Relaxed crystal structures

GeW2O7 (P4/nmm), relaxed in r2SCAN+U+rVV10:
{"group": "P4/nmm", "origin": 2, "cell": {"a": 3.669, "c": 24.652}, "sites": [["Ge", "2c", 0.25, 0.25, 0.0429], ["W", "2c", 0.25, 0.25, 0.2429], ["W", "2c", 0.25, 0.25, 0.4192], ["O", "2c", 0.25, 0.25, 0.1743], ["O", "2c", 0.25, 0.25, 0.3507], ["O", "2c", 0.25, 0.25, 0.9705], ["O", "4f", 0.75, 0.25, 0.261], ["O", "4f", 0.75, 0.25, 0.4387]]}

GeW2O7 (P2/c), relaxed in r2SCAN+U+rVV10:
{"group": "P2/c", "cell": {"a": 9.412, "b": 4.957, "c": 5.375, "beta": 96.7}, "sites": [["Ge", "2e", 0, 0.324, 0.75], ["W", "4g", 0.3061, 0.2525, 0.1903], ["O", "4g", 0.1181, 0.3995, 0.1258], ["O", "4g", 0.2561, 0.0383, 0.4652], ["O", "4g", 0.3549, 0.4582, 0.9155], ["O", "2f", 0.5, 0.1361, 0.25]]}

GeW2O7 (C2/c), relaxed in r2SCAN+U+rVV10:
{"group": "C2/c", "cell": {"a": 17.283, "b": 4.597, "c": 5.417, "beta": 91.22}, "sites": [["Ge", "4c", 0.25, 0.25, 0], ["W", "8f", 0.3983, 0.2534, 0.6968], ["O", "8f", 0.2887, 0.4339, 0.7107], ["O", "8f", 0.3483, 0.07, 1.0046], ["O", "8f", 0.4252, 0.4306, 0.3978], ["O", "4e", 0.5, 0.1062, 0.75]]}

GeW2O7 (Pnma), relaxed in r2SCAN+U+rVV10:
{"group": "Pnma", "cell": {"a": 5.48, "b": 18.262, "c": 4.77}, "sites": [["Ge", "4c", 0.9281, 0.25, 0.0559], ["W", "8d", 0.8416, 0.0748, 0.0017], ["O", "8d", 0.1587, 0.0314, 0.8072], ["O", "8d", 0.5491, 0.0959, 0.1984], ["O", "8d", 0.8896, 0.1708, 0.8538], ["O", "4c", 0.2332, 0.25, 0.1573]]}

GeW2O7 (C2), relaxed in r2SCAN+U+rVV10:
{"group": "C2", "cell": {"a": 5.432, "b": 5.409, "c": 8.869, "beta": 106.43}, "sites": [["Ge", "2a", 0, 0, 0], ["W", "4c", 0.1533, 0.7899, 0.7213], ["O", "2b", 0, 0.7942, 0.5], ["O", "4c", 0.1026, 0.0067, 0.2226], ["O", "4c", 0.1089, 0.5158, 0.2792], ["O", "4c", 0.2355, 0.76, 0.9601]]}

GeW2O7 (P21), relaxed in r2SCAN+U+rVV10:
{"group": "P2_1", "cell": {"a": 4.653, "b": 4.575, "c": 10.548, "beta": 101.55}, "sites": [["Ge", "2a", 0.2097, 0, 0.4305], ["W", "2a", 0.0839, 0.9933, 0.1308], ["W", "2a", 0.3535, 0.9953, 0.7193], ["O", "2a", 0.0318, 0.2995, 0.7079], ["O", "2a", 0.0926, 0.7892, 0.5632], ["O", "2a", 0.1422, 0.2557, 0.0014], ["O", "2a", 0.2184, 0.7662, 0.8326], ["O", "2a", 0.3273, 0.1997, 0.2938], ["O", "2a", 0.3909, 0.731, 0.158], ["O", "2a", 0.466, 0.194, 0.5671]]}

GeW2O7 (P1), relaxed in r2SCAN+U+rVV10:
{"group": "P1", "cell": {"a": 4.478, "b": 4.925, "c": 10.09, "alpha": 103.54, "beta": 90.43, "gamma": 90.1}, "sites": [["Ge", "1a", 0, 0, 0], ["Ge", "1a", 0.482, 0.7461, 0.4772], ["W", "1a", 0.0009, 0.5835, 0.1806], ["W", "1a", 0.4981, 0.4415, 0.8782], ["W", "1a", 0.5045, 0.1509, 0.2967], ["W", "1a", 0.9945, 0.3074, 0.6042], ["O", "1a", 0.2294, 0.6972, 0.0287], ["O", "1a", 0.2305, 0.9864, 0.5838], ["O", "1a", 0.2351, 0.2433, 0.1545], ["O", "1a", 0.2408, 0.5219, 0.7319], ["O", "1a", 0.2584, 0.1404, 0.8918], ["O", "1a", 0.2683, 0.4065, 0.4479], ["O", "1a", 0.2737, 0.8106, 0.3167], ["O", "1a", 0.7244, 0.0471, 0.4513], ["O", "1a", 0.7369, 0.5146, 0.307], ["O", "1a", 0.7403, 0.7564, 0.8932], ["O", "1a", 0.75, 0.2227, 0.7326], ["O", "1a", 0.7577, 0.602, 0.5757], ["O", "1a", 0.7758, 0.3309, 0.0248], ["O", "1a", 0.7824, 0.928, 0.1616]]}

GeW2O7 (P-1), relaxed in r2SCAN+U+rVV10:
{"group": "P-1", "cell": {"a": 9.337, "b": 4.974, "c": 5.447, "alpha": 89.41, "beta": 95.45, "gamma": 89.56}, "sites": [["Ge", "2i", 0.008, 0.3241, 0.7768], ["W", "2i", 0.3133, 0.2452, 0.1501], ["W", "2i", 0.3024, 0.7519, 0.6457], ["O", "2i", 0.118, 0.3964, 0.1142], ["O", "2i", 0.1215, 0.6034, 0.6436], ["O", "2i", 0.2537, 0.0514, 0.4642], ["O", "2i", 0.2599, 0.957, 0.9657], ["O", "2i", 0.3605, 0.4543, 0.9021], ["O", "2i", 0.3538, 0.551, 0.398], ["O", "2i", 0.5012, 0.1369, 0.255]]}

GeW2O7 (C2), relaxed in r2SCAN+U+rVV10:
{"group": "C2", "cell": {"a": 41.557, "b": 4.61, "c": 4.612, "beta": 95.65}, "sites": [["Ge", "4c", 0.1077, 0, 0.3427], ["Ge", "4c", 0.1424, 0.4974, 0.8903], ["W", "4c", 0.0326, 0.0022, 0.2858], ["W", "4c", 0.0702, 0.5025, 0.8145], ["W", "4c", 0.1799, 0.002, 0.4189], ["W", "4c", 0.2175, 0.5053, 0.9481], ["O", "2a", 0, 0.1319, 0], ["O", "2b", 0, 0.8456, 0.5], ["O", "4c", 0.04, 0.2991, 0.5543], ["O", "4c", 0.0416, 0.6896, 0.0173], ["O", "4c", 0.0732, 0.1805, 0.1168], ["O", "4c", 0.0735, 0.8147, 0.51], ["O", "4c", 0.1083, 0.3132, 0.6561], ["O", "4c", 0.1092, 0.6985, 0.0485], ["O", "4c", 0.141, 0.2022, 0.1882], ["O", "4c", 0.1418, 0.8095, 0.5727], ["O", "4c", 0.1767, 0.3021, 0.738], ["O", "4c", 0.1769, 0.6951, 0.1031], ["O", "4c", 0.2083, 0.2302, 0.2572], ["O", "4c", 0.2105, 0.7695, 0.6486], ["O", "4c", 0.2495, 0.243, 0.8564]]}

GeW2O7 (P21), relaxed in r2SCAN+U+rVV10:
{"group": "P2_1", "cell": {"a": 4.657, "b": 4.582, "c": 20.66, "beta": 90.24}, "sites": [["Ge", "2a", 0.2407, 0, 0.1022], ["Ge", "2a", 0.2511, 0.0136, 0.9668], ["W", "2a", 0.247, 0.4951, 0.3831], ["W", "2a", 0.2501, 0.4993, 0.5413], ["W", "2a", 0.2525, 0.0058, 0.8224], ["W", "2a", 0.2515, 0.009, 0.2522], ["O", "2a", 0.0623, 0.2104, 0.9003], ["O", "2a", 0.0628, 0.2352, 0.7656], ["O", "2a", 0.064, 0.202, 0.1712], ["O", "2a", 0.0637, 0.2918, 0.4633], ["O", "2a", 0.0658, 0.2056, 0.0346], ["O", "2a", 0.0661, 0.2641, 0.5986], ["O", "2a", 0.0949, 0.2514, 0.3179], ["O", "2a", 0.3779, 0.752, 0.318], ["O", "2a", 0.4234, 0.7105, 0.465], ["O", "2a", 0.4237, 0.8035, 0.1708], ["O", "2a", 0.4338, 0.8129, 0.8988], ["O", "2a", 0.4355, 0.8154, 0.0342], ["O", "2a", 0.4513, 0.7381, 0.6011], ["O", "2a", 0.4515, 0.7699, 0.7617]]}

GeW2O7 (P21), relaxed in r2SCAN+U+rVV10:
{"group": "P2_1", "cell": {"a": 9.234, "b": 4.53, "c": 10.648, "beta": 102.78}, "sites": [["Ge", "2a", 0.1087, 0, 0.4297], ["W", "2a", 0.6054, -0.0027, 0.4243], ["W", "2a", 0.0493, 0.9874, 0.1304], ["W", "2a", 0.5142, 1.0086, 0.1298], ["W", "2a", 0.1778, 1.0032, 0.7301], ["Ge", "2a", 0.6844, 0.9941, 0.7155], ["O", "2a", 0.0175, 0.3009, 0.7066], ["O", "2a", 0.5292, 0.2653, 0.7171], ["O", "2a", 0.0493, 0.7997, 0.5696], ["O", "2a", 0.5522, 0.7949, 0.5782], ["O", "2a", 0.0749, 0.2492, 0.0022], ["O", "2a", 0.5728, 0.245, -0.0019], ["O", "2a", 0.1071, 0.7753, 0.8395], ["O", "2a", 0.6225, 0.7687, 0.8397], ["O", "2a", 0.1677, 0.2052, 0.2937], ["O", "2a", 0.6685, 0.2303, 0.2794], ["O", "2a", 0.1929, 0.7068, 0.1594], ["O", "2a", 0.6984, 0.7459, 0.1636], ["O", "2a", 0.2301, 0.1932, 0.5695], ["O", "2a", 0.7396, 0.2046, 0.5732]]}

GeW2O7 (C2), relaxed in r2SCAN+U+rVV10:
{"group": "C2", "cell": {"a": 4.697, "b": 20.019, "c": 4.544, "beta": 89.55}, "sites": [["Ge", "2a", 0, 0.066, 0], ["W", "2a", 0, 0.2197, 0], ["W", "2a", 0, 0.3623, 0], ["W", "2b", 0, 0.9455, 0.5], ["Ge", "2b", 0, 0.7907, 0.5], ["W", "2b", 0, 0.6332, 0.5], ["O", "4c", 0.1655, 0.0055, 0.2434], ["O", "4c", 0.1843, 0.1405, 0.2189], ["O", "4c", 0.2025, 0.2886, 0.2392], ["O", "4c", 0.1991, 0.4285, 0.2518], ["O", "4c", 0.176, 0.8596, 0.2864], ["O", "4c", 0.1752, 0.7156, 0.2978], ["O", "4c", 0.192, 0.5784, 0.2596]]}

GeW2O7 (P21/c), relaxed in r2SCAN+U+rVV10:
{"group": "P2_1/n", "cell": {"a": 17.384, "b": 4.684, "c": 5.292, "beta": 92.99}, "sites": [["W", "4e", 0.2498, 0.2535, -0.0034], ["W", "4e", 0.4111, 0.2601, 0.6981], ["Ge", "4e", 0.3952, 0.7604, 0.1934], ["O", "4e", 0.294, 0.4135, 0.6903], ["O", "4e", 0.2938, 0.5989, 0.1897], ["O", "4e", 0.359, 0.0572, -0.0151], ["O", "4e", 0.3595, 0.946, 0.4896], ["O", "4e", 0.4238, 0.4524, 0.4107], ["O", "4e", 0.4251, 0.5577, 0.9158], ["O", "4e", 0.5048, 0.0982, 0.7512]]}

GeW2O7 (P-1), relaxed in r2SCAN+U+rVV10:
{"group": "P-1", "cell": {"a": 17.262, "b": 4.649, "c": 5.376, "alpha": 89.98, "beta": 91.8, "gamma": 89.52}, "sites": [["Ge", "2i", 0.2562, 0.2552, 0.0034], ["Ge", "2i", 0.3953, 0.7587, 0.1942], ["W", "2i", 0.2545, 0.7613, 0.5076], ["W", "2i", 0.4106, 0.266, 0.702], ["W", "2i", 0.101, 0.2586, 0.2943], ["W", "2i", 0.103, 0.7599, 0.8002], ["O", "2i", 0.2936, 0.4231, 0.7133], ["O", "2i", 0.2963, 0.5777, 0.1975], ["O", "2i", 0.3558, 0.0659, 0.9987], ["O", "2i", 0.3625, 0.9472, 0.4973], ["O", "2i", 0.4253, 0.4551, 0.4198], ["O", "2i", 0.4266, 0.5626, 0.9187], ["O", "2i", 0.5045, 0.0971, 0.7556], ["O", "2i", 0.2155, 0.0903, 0.2907], ["O", "2i", 0.2133, 0.9489, 0.8122], ["O", "2i", 0.1548, 0.4418, 0.9937], ["O", "2i", 0.1475, 0.5643, 0.4901], ["O", "2i", 0.0768, 0.067, 0.5949], ["O", "2i", 0.0772, 0.9372, 0.1014], ["O", "2i", -0.0016, 0.3951, 0.2457]]}

GeW2O7 (P-1), relaxed in r2SCAN+U+rVV10:
{"group": "P-1", "cell": {"a": 17.014, "b": 4.707, "c": 5.35, "alpha": 89.47, "beta": 90.11, "gamma": 89.75}, "sites": [["Ge", "2i", 0.2572, 0.2566, 0.03], ["Ge", "2i", 0.3942, 0.7575, 0.2042], ["W", "2i", 0.2483, 0.7566, 0.5244], ["W", "2i", 0.4091, 0.2674, 0.7089], ["W", "2i", 0.0902, 0.2491, 0.2892], ["W", "2i", 0.1172, 0.747, 0.7904], ["O", "2i", 0.2915, 0.4244, 0.7284], ["O", "2i", 0.2939, 0.5774, 0.2125], ["O", "2i", 0.3568, 0.07, 0.0169], ["O", "2i", 0.3589, 0.9441, 0.5144], ["O", "2i", 0.424, 0.4535, 0.422], ["O", "2i", 0.4253, 0.5627, 0.9219], ["O", "2i", 0.5044, 0.1014, 0.7536], ["O", "2i", 0.2128, 0.0838, 0.3113], ["O", "2i", 0.2185, 0.9538, 0.8388], ["O", "2i", 0.1543, 0.4254, 0.0019], ["O", "2i", 0.1436, 0.5568, 0.4621], ["O", "2i", 0.0781, 0.0643, 0.5839], ["O", "2i", 0.078, 0.9478, 0.088], ["O", "2i", 0.9948, 0.4078, 0.2486]]}

GeW2O7 (P-1), relaxed in r2SCAN:
{"group": "P-1", "cell": {"a": 17.019, "b": 4.714, "c": 5.349, "alpha": 89.06, "beta": 90.02, "gamma": 89.47}, "sites": [["Ge", "2i", 0.257, 0.264, 0.0322], ["Ge", "2i", 0.3926, 0.758, 0.2083], ["W", "2i", 0.2452, 0.7592, 0.5286], ["W", "2i", 0.4092, 0.2671, 0.7125], ["W", "2i", 0.0885, 0.2616, 0.2728], ["W", "2i", 0.1213, 0.7612, 0.7734], ["O", "2i", 0.291, 0.4367, 0.7271], ["O", "2i", 0.2929, 0.5795, 0.2176], ["O", "2i", 0.3565, 0.073, 0.0192], ["O", "2i", 0.3565, 0.9457, 0.5193], ["O", "2i", 0.4236, 0.4541, 0.4248], ["O", "2i", 0.4242, 0.5611, 0.925], ["O", "2i", 0.5051, 0.1044, 0.753], ["O", "2i", 0.2131, 0.0814, 0.3116], ["O", "2i", 0.2202, 0.9623, 0.8394], ["O", "2i", 0.1552, 0.4383, -0.0058], ["O", "2i", 0.1444, 0.5561, 0.4539], ["O", "2i", 0.0792, 0.0631, 0.5665], ["O", "2i", 0.0803, 0.9633, 0.0671], ["O", "2i", 0.9905, 0.4024, 0.2512]]}

GeW2O7 (P-1), relaxed in r2SCAN:
{"group": "P-1", "cell": {"a": 9.408, "b": 5.038, "c": 5.508, "alpha": 89.07, "beta": 95.96, "gamma": 89.4}, "sites": [["Ge", "2i", 0.0106, 0.3324, 0.7812], ["W", "2i", 0.3139, 0.2461, 0.1497], ["W", "2i", 0.3022, 0.751, 0.6443], ["O", "2i", 0.1176, 0.3936, 0.1146], ["O", "2i", 0.1227, 0.6108, 0.6536], ["O", "2i", 0.2558, 0.0438, 0.4593], ["O", "2i", 0.2641, 0.9688, 0.9613], ["O", "2i", 0.3591, 0.4648, 0.9134], ["O", "2i", 0.35, 0.5434, 0.4075], ["O", "2i", 0.5011, 0.1446, 0.2571]]}

GeW2O7 (P-1), relaxed in r2SCAN+U+rVV10:
{"group": "P-1", "cell": {"a": 5.397, "b": 7.324, "c": 12.722, "alpha": 96.09, "beta": 91.71, "gamma": 95.43}, "sites": [["Ge", "2i", 0.1827, 0.1704, 0.4262], ["Ge", "2i", 0.2529, 0.6312, 0.4395], ["W", "2i", 0.2132, 0.1792, 0.6967], ["W", "2i", 0.2409, 0.6816, 0.7127], ["W", "2i", 0.2456, 0.2755, 0.0887], ["W", "2i", 0.2776, 0.7781, 0.108], ["O", "2i", 0.0052, 0.2304, 0.5596], ["O", "2i", 0.0379, 0.7599, 0.8162], ["O", "2i", 0.0362, 0.3009, 0.9797], ["O", "2i", 0.0743, 0.8352, 0.2307], ["O", "2i", 0.1253, 0.4105, 0.3809], ["O", "2i", 0.1549, 0.9089, 0.6423], ["O", "2i", 0.2295, 0.4479, 0.7423], ["O", "2i", 0.2365, 0.0142, 0.068], ["O", "2i", 0.2775, 0.5269, 0.1411], ["O", "2i", 0.3557, 0.6115, 0.5695], ["O", "2i", 0.4308, 0.1449, 0.8113], ["O", "2i", 0.4654, 0.7103, 0.9858], ["O", "2i", 0.4622, 0.2389, 0.2265], ["O", "2i", 0.497, 0.7559, 0.3845]]}

GeW2O7 (P-1), relaxed in r2SCAN:
{"group": "P-1", "cell": {"a": 5.469, "b": 7.472, "c": 13.136, "alpha": 94.79, "beta": 93.44, "gamma": 92.88}, "sites": [["Ge", "2i", 0.3139, 0.1988, 0.4476], ["Ge", "2i", 0.2479, 0.6363, 0.4402], ["W", "2i", 0.2049, 0.1908, 0.7027], ["W", "2i", 0.2015, 0.697, 0.7087], ["W", "2i", 0.2682, 0.264, 0.094], ["W", "2i", 0.2616, 0.763, 0.0994], ["O", "2i", -0.0133, 0.2195, 0.5756], ["O", "2i", -0.0207, 0.7512, 0.7991], ["O", "2i", 0.0147, 0.272, 0.9942], ["O", "2i", 0.04, 0.8143, 0.2128], ["O", "2i", 0.1472, 0.4085, 0.4053], ["O", "2i", 0.1948, 0.9441, 0.6627], ["O", "2i", 0.2006, 0.4557, 0.7202], ["O", "2i", 0.2664, 0.0121, 0.0828], ["O", "2i", 0.2664, 0.5173, 0.1232], ["O", "2i", 0.363, 0.654, 0.571], ["O", "2i", 0.4604, 0.1903, 0.7961], ["O", "2i", 0.4849, 0.7238, 0.9968], ["O", "2i", 0.5221, 0.2546, 0.2141], ["O", "2i", 0.5361, 0.7378, 0.4097]]}
